Relaxed structures from a DFT study of the etch step (*O)3SiF + HF(g) + H2O(g) → (*O)2SiF2 + *OH + H2O(g) (HF breaking the Si-O back bond, with H2O as the proton's relay) on α-cristobalite SiO2(101) with 4.9 single silanols per nm²

They can include metastable forms and reference structures, such as a clean host or a free molecule. Learned potentials proposed many of the starting structures, and made any amorphous part.

A slab (F2H16O63Si32), relaxed in r2SCAN+rVV10 with the first 40 atoms held:
113
Lattice="12.8567 0 0 -2.0524 12.6918 0 0 0 25" pbc="T T F"
H 7.08 2.814 6
H 3.353 5.987 6
H -0.375 9.16 6
H 8.755 12.333 6
H 1.73 0.184 6.474
H 10.859 3.357 6.474
H 7.132 6.53 6.474
H 3.405 9.703 6.474
O 5.86 1.102 7.332
O 2.133 4.275 7.332
O 11.262 7.448 7.332
O 7.535 10.621 7.332
Si 6.589 2.542 7.355
Si 2.862 5.715 7.355
Si -0.866 8.888 7.355
Si 8.264 12.061 7.355
Si 2.254 0.295 7.843
O 9.267 0.518 7.774
Si 11.383 3.467 7.843
O 5.539 3.691 7.774
Si 7.656 6.64 7.843
O 1.812 6.864 7.774
Si 3.929 9.813 7.843
O 10.941 10.037 7.774
O 0 2.816 7.898
O 9.129 5.989 7.898
O 5.402 9.162 7.898
O 1.675 12.335 7.898
Si 5.232 0.017 8.345
O 2.383 1.84 8.29
Si 1.505 3.19 8.345
O 11.512 5.013 8.29
Si 10.634 6.363 8.345
O 7.785 8.186 8.29
Si 6.907 9.536 8.345
O 4.058 11.358 8.29
O 7.806 2.577 8.414
O 4.078 5.75 8.414
O 0.351 8.923 8.414
O 9.481 12.096 8.414
Si 10.779 11.239 8.85
Si 9.106 1.719 8.851
O 10.406 2.677 8.861
Si 5.378 4.891 8.854
O 6.679 5.846 8.862
Si 1.649 8.065 8.853
O 2.953 9.025 8.873
O -0.771 12.19 8.864
O 5.257 0.642 9.836
O 1.526 3.843 9.817
O 10.648 7.014 9.821
O 6.912 10.149 9.833
O 8.931 1.141 10.348
O 5.188 4.299 10.346
O 10.581 10.669 10.346
O 1.444 7.5 10.352
O 0.054 2.189 11.224
O 9.111 5.433 11.241
Si 4.588 0.446 11.284
Si 0.84 3.604 11.251
Si 9.958 6.814 11.262
O 5.587 8.366 11.274
Si 6.228 9.86 11.269
O 1.88 11.656 11.343
O 3.458 1.577 11.54
H 4.156 10.598 11.466
O -0.176 4.814 11.575
O 8.984 8.055 11.591
O 5.051 10.94 11.565
Si 9.426 1.423 11.861
Si 5.663 4.443 11.89
Si 1.937 7.668 11.886
Si 11.071 10.899 11.871
O 10.868 0.767 12.15
O 9.592 3.006 12.142
O 7.148 3.842 12.102
O 3.407 7.042 12.075
O -0.304 10.283 12.068
O -1.649 12.466 12.233
Si 8.674 4.322 12.342
O 5.757 5.984 12.341
O 2.067 9.234 12.293
O 5.693 0.648 12.437
Si 12.419 1.145 12.371
O 2.001 3.619 12.381
O 11.124 6.789 12.388
Si 4.954 7.379 12.404
O 7.399 10.027 12.371
Si 1.233 10.613 12.41
Si 3.288 2.697 12.71
Si -0.414 5.92 12.736
Si 8.724 9.173 12.741
O 4.613 3.614 12.8
O 0.87 6.905 12.833
O 10.014 10.151 12.839
O 8.355 0.743 12.856
Si 6.901 0.556 13.478
O -0.193 1.827 13.829
O 8.878 4.947 13.829
O 5.041 8.06 13.867
O 1.377 11.264 13.897
O 2.903 1.977 14.12
O -0.762 5.187 14.146
H 0.715 1.778 14.161
H 9.775 4.902 14.184
H 5.913 8.278 14.217
O 8.375 8.459 14.158
H -0.371 4.322 14.311
F 4.749 11.895 14.277
H 3.347 1.156 14.354
H 8.783 7.613 14.359
F 6.661 1.686 14.549
H 2.077 10.916 14.457

A slab (F2H16O63Si32), relaxed in r2SCAN+rVV10 with the first 40 atoms held:
113
Lattice="12.8567 0 0 -2.0524 12.6918 0 0 0 25" pbc="T T F"
H 7.08 2.814 6
H 3.353 5.987 6
H -0.375 9.16 6
H 8.755 12.333 6
H 1.73 0.184 6.474
H 10.859 3.357 6.474
H 7.132 6.53 6.474
H 3.405 9.703 6.474
O 5.86 1.102 7.332
O 2.133 4.275 7.332
O 11.262 7.448 7.332
O 7.535 10.621 7.332
Si 6.589 2.542 7.355
Si 2.862 5.715 7.355
Si -0.866 8.888 7.355
Si 8.264 12.061 7.355
Si 2.254 0.295 7.843
O 9.267 0.518 7.774
Si 11.383 3.467 7.843
O 5.539 3.691 7.774
Si 7.656 6.64 7.843
O 1.812 6.864 7.774
Si 3.929 9.813 7.843
O 10.941 10.037 7.774
O 0 2.816 7.898
O 9.129 5.989 7.898
O 5.402 9.162 7.898
O 1.675 12.335 7.898
Si 5.232 0.017 8.345
O 2.383 1.84 8.29
Si 1.505 3.19 8.345
O 11.512 5.013 8.29
Si 10.634 6.363 8.345
O 7.785 8.186 8.29
Si 6.907 9.536 8.345
O 4.058 11.358 8.29
O 7.806 2.577 8.414
O 4.078 5.75 8.414
O 0.351 8.923 8.414
O 9.481 12.096 8.414
Si 10.778 11.238 8.849
Si 9.107 1.719 8.85
O 10.407 2.677 8.862
Si 5.378 4.891 8.856
O 6.681 5.845 8.862
Si 1.649 8.066 8.853
O 2.953 9.018 8.866
O -0.772 12.188 8.866
O 5.259 0.634 9.838
O 1.533 3.837 9.819
O 10.668 7.014 9.818
O 6.898 10.17 9.829
O 10.557 10.667 10.343
O 8.938 1.148 10.352
O 5.194 4.311 10.355
O 1.436 7.51 10.355
O 0.09 2.154 11.224
O 9.13 5.42 11.216
O 5.654 8.311 11.242
Si 4.594 0.422 11.284
Si 0.858 3.579 11.255
Si 9.982 6.796 11.256
Si 6.249 9.825 11.264
O 1.836 11.662 11.352
O 3.482 1.571 11.542
O -0.175 4.772 11.585
O 9.003 8.029 11.588
O 5.048 10.877 11.557
Si 9.442 1.434 11.86
Si 5.673 4.436 11.899
Si 1.937 7.665 11.887
Si 11.061 10.869 11.866
O 3.42 7.059 12.047
O -0.323 10.224 12.035
O 9.619 3.016 12.143
O 7.165 3.842 12.101
O 10.879 0.766 12.151
O -1.649 12.431 12.249
Si 8.691 4.325 12.33
O 2.032 9.218 12.345
H 4.517 10.644 12.326
O 5.709 0.608 12.435
Si 12.436 1.121 12.373
O 2.02 3.606 12.383
O 5.751 5.967 12.386
O 11.144 6.764 12.385
Si 4.968 7.376 12.38
O 7.415 9.974 12.379
Si 1.204 10.603 12.396
Si 3.306 2.682 12.713
Si -0.398 5.889 12.737
O 4.635 3.593 12.81
O 0.894 6.861 12.83
Si 8.74 9.128 12.751
O 10.018 10.121 12.849
O 8.364 0.79 12.87
Si 6.916 0.536 13.475
O -0.175 1.807 13.831
O 8.895 4.972 13.811
O 5.042 8.124 13.817
O 1.357 11.326 13.852
O 2.92 1.955 14.121
H 0.739 1.771 14.152
H 9.793 4.924 14.165
O -0.752 5.166 14.153
H 5.914 8.3 14.189
O 8.412 8.394 14.163
F 4.831 11.823 14.194
H 3.363 1.127 14.336
H -0.38 4.291 14.31
H 8.736 7.497 14.296
F 6.629 1.597 14.601
H 1.277 10.78 14.637

A slab (F2H16O63Si32), relaxed in r2SCAN+rVV10 with the first 40 atoms held:
113
Lattice="12.8567 0 0 -2.0524 12.6918 0 0 0 25" pbc="T T F"
H 7.08 2.814 6
H 3.353 5.987 6
H -0.375 9.16 6
H 8.755 12.333 6
H 1.73 0.184 6.474
H 10.859 3.357 6.474
H 7.132 6.53 6.474
H 3.405 9.703 6.474
O 5.86 1.102 7.332
O 2.133 4.275 7.332
O 11.262 7.448 7.332
O 7.535 10.621 7.332
Si 6.589 2.542 7.355
Si 2.862 5.715 7.355
Si -0.866 8.888 7.355
Si 8.264 12.061 7.355
Si 2.254 0.294 7.843
O 9.266 0.518 7.774
Si 11.383 3.467 7.843
O 5.539 3.691 7.774
Si 7.656 6.64 7.843
O 1.812 6.864 7.774
Si 3.929 9.813 7.843
O 10.942 10.037 7.774
O 0 2.816 7.898
O 9.129 5.989 7.898
O 5.402 9.162 7.898
O 1.675 12.335 7.898
Si 5.232 0.017 8.345
O 2.383 1.84 8.29
Si 1.505 3.19 8.345
O 11.512 5.013 8.29
Si 10.634 6.363 8.345
O 7.785 8.186 8.29
Si 6.907 9.536 8.345
O 4.058 11.358 8.29
O 7.806 2.577 8.414
O 4.078 5.75 8.414
O 0.351 8.923 8.414
O 9.48 12.096 8.414
Si 10.777 11.238 8.849
Si 9.107 1.719 8.851
O 10.407 2.676 8.862
Si 5.379 4.891 8.856
O 6.68 5.846 8.862
Si 1.649 8.066 8.852
O 2.954 9.019 8.867
O -0.772 12.189 8.866
O 5.253 0.634 9.839
O 1.531 3.838 9.819
O 10.663 7.017 9.818
O 6.904 10.171 9.827
O 10.559 10.663 10.341
O 8.938 1.143 10.351
O 5.197 4.31 10.355
O 1.441 7.509 10.355
O 0.085 2.164 11.231
O 9.13 5.424 11.222
O 5.635 8.329 11.246
Si 4.59 0.431 11.287
Si 0.855 3.587 11.256
Si 9.977 6.804 11.256
Si 6.241 9.838 11.258
O 1.824 11.673 11.357
O 3.486 1.587 11.548
O 5.038 10.896 11.529
O -0.171 4.788 11.585
O 8.996 8.037 11.587
Si 9.443 1.431 11.86
Si 5.678 4.444 11.898
Si 1.94 7.672 11.886
Si 11.06 10.869 11.864
O -0.326 10.22 12.04
O 9.617 3.013 12.138
O 7.167 3.847 12.107
O 3.419 7.059 12.058
O 10.88 0.765 12.152
H 4.398 10.592 12.182
O -1.646 12.433 12.236
Si 8.695 4.325 12.334
O 2.043 9.23 12.33
O 5.708 0.606 12.436
Si 12.436 1.121 12.374
O 2.019 3.616 12.384
O 5.758 5.978 12.372
O 11.141 6.777 12.383
Si 4.968 7.381 12.386
O 7.406 9.991 12.373
Si 1.199 10.606 12.399
Si 3.308 2.699 12.718
Si -0.4 5.905 12.736
Si 8.728 9.14 12.746
O 4.636 3.611 12.812
O 0.889 6.88 12.831
O 10.011 10.128 12.846
O 8.365 0.782 12.867
Si 6.918 0.519 13.473
O -0.171 1.794 13.836
O 8.906 4.964 13.816
O 5.049 8.116 13.826
O 1.356 11.314 13.86
O 2.919 1.987 14.131
H 0.744 1.759 14.154
H 9.809 4.927 14.159
O -0.759 5.185 14.152
H 5.923 8.305 14.187
O 8.386 8.411 14.158
F 4.833 11.808 14.191
H -0.36 4.327 14.334
H 8.733 7.526 14.31
H 3.413 1.207 14.401
F 6.633 1.578 14.603
H 1.324 10.753 14.638

A slab (F2H16O63Si32), relaxed in r2SCAN+rVV10 with the first 40 atoms held:
113
Lattice="12.8567 0 0 -2.0524 12.6918 0 0 0 25" pbc="T T F"
H 7.08 2.814 6
H 3.353 5.987 6
H -0.375 9.16 6
H 8.755 12.333 6
H 1.73 0.184 6.474
H 10.859 3.357 6.474
H 7.132 6.53 6.474
H 3.405 9.703 6.474
O 5.86 1.102 7.332
O 2.133 4.275 7.332
O 11.262 7.448 7.332
O 7.535 10.621 7.332
Si 6.589 2.542 7.355
Si 2.862 5.715 7.355
Si -0.866 8.888 7.355
Si 8.264 12.061 7.355
Si 2.254 0.295 7.843
O 9.267 0.518 7.774
Si 11.383 3.467 7.843
O 5.539 3.691 7.774
Si 7.656 6.64 7.843
O 1.812 6.864 7.774
Si 3.929 9.813 7.843
O 10.941 10.037 7.774
O 0 2.816 7.898
O 9.129 5.989 7.898
O 5.402 9.162 7.898
O 1.675 12.335 7.898
Si 5.232 0.017 8.345
O 2.383 1.84 8.29
Si 1.505 3.19 8.345
O 11.512 5.013 8.29
Si 10.634 6.363 8.345
O 7.785 8.186 8.29
Si 6.907 9.536 8.345
O 4.058 11.358 8.29
O 7.806 2.577 8.414
O 4.078 5.75 8.414
O 0.351 8.923 8.414
O 9.481 12.096 8.414
Si 5.377 4.893 8.849
Si 10.78 11.24 8.843
Si 9.105 1.715 8.861
O 10.408 2.671 8.864
O 6.68 5.848 8.865
Si 1.649 8.067 8.851
O 2.953 9.022 8.867
O -0.771 12.19 8.865
O 5.25 0.671 9.811
O 1.575 3.835 9.818
O 10.686 6.97 9.837
O 6.847 10.199 9.823
O 5.186 4.308 10.343
O 10.575 10.658 10.332
O 8.935 1.14 10.37
O 1.449 7.512 10.354
O 0.255 2.049 11.193
Si 4.729 0.477 11.317
Si 0.947 3.51 11.261
O 9.308 5.241 11.253
Si 10.102 6.652 11.307
O 5.723 8.413 11.355
Si 6.474 9.847 11.353
O 2.188 11.651 11.535
O 3.521 1.524 11.604
O -0.126 4.651 11.63
O 9.088 7.814 11.734
O -0.08 10.261 11.745
Si -1.602 10.797 11.792
Si 9.53 1.317 11.872
Si 5.722 4.436 11.865
O 3.523 7.02 11.924
Si 2.023 7.616 11.862
O 11.006 0.687 12.003
O 7.194 3.761 11.995
O 5.51 10.949 12.073
H 6.445 1.625 12.215
O 7.821 9.93 12.223
O 5.935 0.816 12.339
Si 12.548 1.029 12.325
O 9.627 2.872 12.272
O 5.86 5.97 12.331
O -1.536 12.338 12.274
O 2.101 3.58 12.393
Si 8.72 4.205 12.353
O 11.293 6.664 12.398
Si 5.038 7.357 12.379
O 2.147 9.145 12.394
Si 1.368 10.565 12.398
Si 3.383 2.668 12.751
O 4.707 3.599 12.805
Si -0.261 5.789 12.776
O 1.037 6.759 12.815
Si 9.028 9.033 12.799
O 10.397 9.897 12.817
O 8.55 0.581 12.926
Si 5.829 11.879 13.362
O -0.144 1.736 13.785
O 8.722 4.85 13.835
O 5.162 7.909 13.902
O 1.262 11.194 13.895
H 0.741 1.686 14.172
O 3.031 1.992 14.188
O -0.536 5.108 14.221
H 9.561 5.099 14.235
H 4.625 8.661 14.163
H -0.34 4.17 14.312
O 8.798 8.529 14.312
F 4.554 11.986 14.276
H 3.525 1.208 14.448
F 6.84 11.172 14.35
H 7.937 8.171 14.545
H 0.824 10.679 14.576
